Relaxed surfaces of NiMo3F20 (P-1)

Miller indices refer to the conventional cell with roughly a = 4.7 Å, b = 7.3 Å, c = 9.9 Å, alpha = 63.9°, beta = 91.0°, gamma = 89.2°. A slab's termination, or an adsorbate's site, needn't be the most stable one. Unless it was free, the lattice is the bulk crystal's, which may come from another functional.

A (001) slab (40 F, 6 Mo and 2 Ni atoms, net moment 4 μB), relaxed in r2SCAN+rVV10+U:
48
Lattice="4.7618 0 0 0.0993 7.4272 0 0 0 32.7247" pbc="T T F"
F 1.848 3.464 7.331
F 1.158 5.487 8.153
F 3.844 3.606 8.495
Mo 2.175 4.206 8.977
F 3.146 5.727 9.396
F 1.42 2.617 9.519
F 3.709 0.988 10.317
F 0.927 4.829 10.399
F 3.085 3.738 10.785
F 1.193 0.063 11.131
Mo 4.446 0.673 11.942
Ni 4.525 4.395 11.918
F 3.846 6.369 11.903
F 0.389 2.399 11.958
F 2.942 1.283 12.759
F 1.185 5.058 13.077
F 3.344 3.96 13.426
F 0.412 0.343 13.566
F 1.114 3.026 14.379
F 2.848 6.125 14.404
Mo 2.096 4.514 14.869
F 0.442 5.12 15.384
F 3.122 3.174 15.612
F 1.47 0.623 16.17
F 2.447 5.151 16.555
F 0.795 2.601 17.113
F 3.475 0.655 17.341
Mo 1.821 1.261 17.856
F 2.804 2.749 18.345
F 1.169 7.077 18.321
F 3.505 5.432 19.159
F 0.573 1.814 19.299
F 2.732 0.717 19.647
F 0.975 4.492 19.966
Ni 4.154 1.38 20.806
F 3.528 3.376 20.767
Mo 4.233 5.102 20.783
F 0.17 6.833 20.822
F 2.725 5.712 21.594
F 0.832 2.036 21.94
F 2.991 0.946 22.326
F 0.208 4.786 22.408
F 2.498 3.158 23.206
F 0.771 0.047 23.328
Mo 1.742 1.569 23.748
F 0.073 2.168 24.23
F 2.76 0.288 24.572
F 2.069 2.311 25.393

A (01-1) slab (60 F, 9 Mo and 3 Ni atoms, net moment 6 μB), relaxed in r2SCAN+rVV10+U with the first 45 atoms held:
72
Lattice="4.7618 0 0 0.1491 14.7896 0 0 0 30.895" pbc="T T F"
F 3.713 1.681 11.749
F 1.036 5.159 11.712
F 1.915 11.714 11.921
F 4.356 7.27 12.172
F 3.194 14.318 12.174
F 1.442 9.389 12.428
F 1.697 2.531 12.639
F 3.556 4.899 12.914
F 1.032 0.249 13.078
Mo 2.683 1.049 13.14
Mo 0.298 5.88 13.2
Mo 2.675 10.711 13.259
F 4.326 11.511 13.322
F 1.802 6.86 13.486
F 3.661 9.229 13.76
F 3.916 2.37 13.972
F 1.002 4.49 14.228
F 2.313 12.231 14.226
F 3.443 0.046 14.479
F 4.322 6.601 14.687
F 1.644 10.078 14.651
F 1.76 1.673 14.894
Ni 0.348 2.91 15.429
F 3.698 4.146 15.964
F 3.962 10.531 16.208
F 1.285 14.008 16.171
F 2.014 5.774 16.38
F 4.455 1.33 16.631
F 3.293 8.379 16.633
F 1.541 3.449 16.887
F 1.945 11.381 17.098
F 3.804 13.749 17.373
F 1.28 9.099 17.536
Mo 2.931 9.898 17.599
Mo 2.774 4.771 17.718
Mo 0.546 14.729 17.659
F 4.425 5.571 17.781
F 1.901 0.92 17.945
F 3.76 3.289 18.219
F 4.164 11.22 18.431
F 2.412 6.291 18.684
F 1.25 13.34 18.687
F 3.692 8.896 18.937
F 4.421 0.661 19.146
F 1.744 4.138 19.11
F 2.469 8.145 6.616
F 0.426 8.14 7.791
F 3.076 9.854 8.038
F 2.668 6.589 8.353
Mo 2.139 8.332 8.408
F 1.22 9.756 9.442
F 3.467 8.304 9.803
F 1.228 7.492 10.023
Ni 0.21 8.921 10.96
F 3.617 10.155 11.52
F 2.015 10.527 19.353
Ni 0.59 11.732 19.91
F 3.928 12.96 20.425
F 1.346 8.071 20.487
F 2.276 14.634 20.768
F 4.707 10.163 21.1
F 1.77 12.328 21.371
F 3.889 7.74 21.684
Mo 0.65 8.682 22.045
Mo 3.017 13.663 22.146
F 4.683 14.442 22.172
F 2.113 9.72 22.361
F 3.993 12.202 22.728
F 2.542 0.448 23.038
F 1.379 7.308 22.974
F 4.611 9.322 23.551
F 1.993 13.126 23.571

A (012) slab (60 F, 9 Mo and 3 Ni atoms, net moment 6 μB), relaxed in r2SCAN+rVV10+U with the first 47 atoms held:
72
Lattice="4.7618 0 0 0.447 13.7155 0 0 0 32.2291" pbc="T T F"
F 1.916 5.695 12.098
F 3.767 10.019 12.155
F 1.548 8.685 12.292
F 1.61 11.073 12.631
F 4.306 12.843 12.582
F 1.305 0.499 12.691
F 3.825 1.728 12.679
F 3.928 4.973 13
F 1.517 3.562 13.111
F 3.564 8.004 13.318
Mo 2.534 9.501 13.627
Mo 4.563 0.437 13.711
Mo 2.278 5.089 13.794
F 1.247 6.585 14.103
F 3.294 11.027 14.31
F 0.883 9.616 14.421
F 3.059 0.375 14.73
F 0.987 12.861 14.742
F 0.505 1.746 14.839
F 3.201 3.516 14.79
F 3.263 5.905 15.129
F 1.045 4.57 15.266
F 2.896 8.894 15.323
Ni 4.613 3.267 16.115
F 2.015 11.356 16.906
F 3.419 1.965 16.963
F 1.2 0.63 17.1
F 1.263 3.019 17.439
F 3.959 4.788 17.39
F 1.404 6.16 17.499
F 3.924 7.389 17.487
F 4.028 10.634 17.808
F 1.616 9.223 17.919
F 3.664 13.665 18.126
Mo 2.186 1.446 18.435
Mo 4.662 6.098 18.519
Mo 2.377 10.75 18.602
F 1.346 12.246 18.911
F 2.946 2.973 19.118
F 0.535 1.561 19.229
F 3.159 6.036 19.538
F 0.639 4.806 19.55
F 0.604 7.407 19.647
F 3.3 9.177 19.599
F 3.363 11.566 19.937
F 2.548 0.84 20.131
F 1.144 10.231 20.074
F 2.213 13.216 7.128
F 4.266 12.794 8.096
F 1.788 11.299 8.478
Mo 2.615 12.884 8.887
F 1.153 0.684 9.001
F 3.612 11.43 9.966
F 3.138 0.13 10.149
F 1.432 12.555 10.481
Ni 4.96 11.312 11.33
Ni 4.705 8.946 20.939
F 3.558 7.594 21.787
F 1.336 6.238 21.954
F 1.402 8.649 22.205
F 4.138 10.467 22.224
F 1.563 11.798 22.299
F 4.064 13.06 22.379
F 3.334 5.619 23.039
Mo 2.307 7.123 23.26
Mo 4.864 11.774 23.383
F 3.059 8.672 23.908
F 0.64 7.259 24.024
F 0.802 10.426 24.382
F 3.348 11.675 24.4
F 0.836 13.023 24.471
F 2.631 6.587 24.989

A (01-1) slab (60 F, 9 Mo and 3 Ni atoms, net moment 6 μB), relaxed in r2SCAN+rVV10+U with the first 27 atoms held:
72
Lattice="4.7618 0 0 0.1491 14.7896 0 0 0 27.7496" pbc="T T F"
F 3.598 10.086 11.542
F 1.036 5.159 11.749
F 3.713 1.681 11.785
F 1.915 11.714 11.958
F 4.356 7.27 12.208
F 3.194 14.318 12.211
F 1.442 9.389 12.464
F 1.697 2.531 12.676
F 3.556 4.899 12.95
F 1.032 0.249 13.114
Mo 2.683 1.049 13.177
Mo 0.298 5.88 13.236
Mo 2.675 10.711 13.296
F 4.326 11.511 13.359
F 1.802 6.86 13.522
F 3.661 9.229 13.797
F 3.916 2.37 14.008
F 1.002 4.49 14.264
F 2.313 12.231 14.262
F 3.443 0.046 14.515
F 4.322 6.601 14.724
F 1.644 10.078 14.687
F 1.76 1.673 14.931
Ni 0.348 2.91 15.466
F 3.698 4.146 16.001
F 1.285 14.008 16.208
F 2.014 5.774 16.416
F 2.788 2.55 7.256
F 3.62 7.446 7.336
F 0.996 11.204 7.324
F 1.221 0.587 7.736
F 4.188 13.201 7.78
F 2.921 5.339 7.881
F 1.609 8.369 8.164
F 0.529 2.948 8.525
F 3.481 10.837 8.532
Mo 2.003 1.894 8.764
F 0.934 6.127 8.756
Mo 2.595 6.925 8.765
Mo 0.174 11.902 8.792
F 3.468 0.824 9.035
F 1.687 12.87 9.132
F 3.839 8.267 9.525
F 2.726 3.212 9.79
F 0.886 10.455 9.791
F 3.339 5.968 10.149
F 1.256 1.112 10.248
F 4.233 12.575 10.321
F 1.682 7.646 10.474
Ni 0.258 8.882 10.982
F 3.982 10.502 16.18
F 4.466 1.327 16.683
F 3.355 8.344 16.659
F 1.543 3.454 16.936
F 1.996 11.371 17.136
F 3.819 13.728 17.406
F 1.339 9.088 17.545
Mo 2.992 9.878 17.601
Mo 0.552 14.716 17.705
Mo 2.777 4.787 17.757
F 4.435 5.577 17.81
F 1.895 0.927 17.992
F 3.765 3.312 18.285
F 4.21 11.237 18.381
F 2.434 6.329 18.7
F 1.293 13.357 18.751
F 3.802 8.935 18.942
F 4.394 0.628 19.186
F 1.756 4.193 19.159
F 2.079 10.49 19.388
Ni 0.662 11.664 19.843
F 4.263 12.6 20.814

A (001) slab (60 F, 9 Mo and 3 Ni atoms, net moment 6 μB), relaxed in r2SCAN+rVV10+U with the first 30 atoms held:
72
Lattice="4.7618 0 0 0.0993 7.4272 0 0 0 41.6035" pbc="T T F"
F 0.436 5.117 15.401
F 3.117 3.174 15.604
F 1.469 0.624 16.169
F 2.449 5.15 16.556
F 0.8 2.601 17.121
F 3.481 0.658 17.323
Mo 1.831 1.26 17.854
F 2.816 2.746 18.343
F 1.169 7.082 18.322
F 3.477 5.404 19.179
F 0.598 1.818 19.312
F 2.754 0.706 19.632
F 0.957 4.475 19.984
Ni 4.166 1.374 20.802
F 3.512 3.359 20.789
Mo 4.215 5.088 20.802
F 0.157 6.816 20.814
F 2.712 5.7 21.619
F 0.816 2.042 21.972
F 2.972 0.93 22.291
F 0.192 4.771 22.424
F 0.753 0.002 23.261
F 2.499 3.094 23.281
Mo 1.739 1.488 23.75
F 0.088 2.09 24.28
F 2.77 0.147 24.483
F 1.22 5.025 25.048
F 2.101 2.124 25.435
F 0.552 7.002 26
F 3.233 5.058 26.202
F 1.83 3.469 7.33
F 1.133 5.487 8.155
F 3.824 3.604 8.495
Mo 2.157 4.21 8.976
F 3.13 5.732 9.386
F 1.403 2.622 9.52
F 3.697 1 10.31
F 0.912 4.835 10.402
F 3.068 3.748 10.784
F 1.178 0.071 11.121
Mo 4.432 0.679 11.935
Ni 4.51 4.402 11.92
F 3.832 6.376 11.894
F 0.372 2.407 11.959
F 2.925 1.284 12.751
F 1.163 5.064 13.087
F 3.325 3.963 13.42
F 0.398 0.347 13.558
F 1.101 3.029 14.383
F 2.838 6.125 14.402
Mo 2.086 4.515 14.871
Mo 1.583 5.66 26.733
F 0.831 4.05 27.201
F 2.568 7.147 27.22
F 3.172 2.401 28.046
F 0.344 6.213 28.184
F 2.506 5.111 28.517
F 0.645 1.464 28.853
F 3.198 0.341 29.645
Mo 3.899 2.069 29.669
F 4.599 3.8 29.71
Ni 3.921 5.773 29.683
F 2.392 2.677 30.482
F 0.601 6.427 30.82
F 2.757 5.34 31.202
F 4.635 1.748 31.294
F 2.167 0.126 32.084
F 0.539 4.443 32.218
Mo 1.512 5.965 32.628
F 4.607 6.571 33.108
F 2.536 4.688 33.449
F 1.839 6.706 34.273

A (021) slab (100 F, 15 Mo and 5 Ni atoms, net moment 10 μB), relaxed in r2SCAN+rVV10+U with the first 46 atoms held:
120
Lattice="4.7618 0 0 0.5961 17.8107 0 0 0 32.8352" pbc="T T F"
Mo 2.874 10.994 12.828
F 3.144 3.369 13.105
F 4.172 0.734 13.156
F 1.131 4.523 13.161
F 1.859 6.828 13.29
F 1.641 9.497 13.272
F 4.003 16.089 13.263
F 3.542 5.441 14.238
F 1.843 11.621 14.222
F 3.859 10.391 14.273
F 1.449 16.806 14.438
F 4.555 7.905 14.695
F 1.865 1.459 14.894
F 4.16 13.09 14.91
F 2.144 14.319 14.86
F 3.549 0.072 15.842
F 2 8.622 15.87
F 4.363 15.214 15.86
F 4.276 2.377 15.972
F 2.263 3.531 16.028
F 1.235 6.166 15.977
Mo 3.13 13.717 16.304
Mo 0.497 7.759 16.418
Ni 0.795 16.665 16.418
Mo 2.625 1.802 16.531
F 3.492 11.988 16.808
F 4.52 9.353 16.858
F 1.479 13.142 16.863
F 1.392 0.305 16.975
F 3.755 6.897 16.965
F 2.207 15.447 16.993
F 1.595 2.429 17.925
F 3.89 14.06 17.941
F 3.611 1.2 17.975
F 1.2 7.614 18.14
F 4.902 16.524 18.398
F 3.912 3.898 18.613
F 1.896 5.127 18.563
F 2.213 10.078 18.597
F 3.896 8.691 19.545
F 4.114 6.022 19.563
F 2.348 17.24 19.573
F 4.624 10.996 19.674
F 2.611 12.15 19.73
F 1.583 14.785 19.68
Mo 2.881 4.525 20.007
F 3.482 15.279 6.381
F 2.981 13.166 7.185
F 4.368 8.587 7.323
F 1.705 16.475 7.341
F 1.803 1.958 7.526
F 0.933 14.193 7.696
Mo 2.642 14.813 7.929
F 3.804 0.864 8.231
F 1.137 6.859 8.494
F 1.859 9.307 8.474
F 3.912 16.118 8.58
F 4.221 3.158 8.656
F 2.095 4.027 8.695
Ni 0.757 17.26 8.93
Mo 0.339 8.421 8.972
Mo 2.653 2.323 9.101
F 3.35 13.924 9.354
F 1.67 0.574 9.488
F 4.405 10.02 9.487
F 1.701 15.601 9.517
F 3.638 7.525 9.578
F 3.693 1.7 10.506
F 1.553 2.723 10.516
F 1.058 8.215 10.71
F 4.815 17.067 10.99
F 3.799 4.455 11.202
F 1.788 5.687 11.156
F 2.116 10.667 11.186
F 3.786 9.267 12.143
F 1.65 0.014 12.169
F 4.014 6.586 12.153
F 4.529 11.564 12.269
F 2.526 12.729 12.329
F 1.506 15.365 12.291
Mo 2.781 5.099 12.601
Ni 0.452 8.046 12.688
Mo 0.746 16.954 12.715
Ni 0.541 7.473 20.147
Mo 0.844 16.375 20.12
Mo 2.974 10.42 20.234
F 4.249 0.154 20.544
F 3.229 2.79 20.507
F 1.226 3.954 20.566
F 1.969 6.251 20.692
F 1.741 8.933 20.683
F 4.105 15.505 20.666
F 3.639 4.852 21.649
F 1.956 11.063 21.633
F 3.967 9.832 21.679
F 1.536 16.263 21.845
F 4.697 7.304 22.126
F 4.202 12.796 22.32
F 2.062 13.819 22.329
F 1.35 5.499 23.348
F 2.117 7.994 23.257
F 4.085 14.945 23.348
F 4.65 17.728 23.318
F 2.405 1.595 23.482
Mo 3.102 13.196 23.734
Mo 0.654 7.098 23.863
Ni 0.832 16.07 23.905
F 3.66 11.492 24.14
F 1.534 12.361 24.179
F 4.618 8.66 24.341
F 2.439 17.211 24.255
F 3.897 6.212 24.361
F 1.951 14.655 24.604
Mo 3.113 0.706 24.907
F 0.06 1.326 25.139
F 3.952 13.56 25.31
F 1.387 6.931 25.512
F 4.646 16.854 25.494
F 2.774 2.353 25.65
F 2.273 0.24 26.454
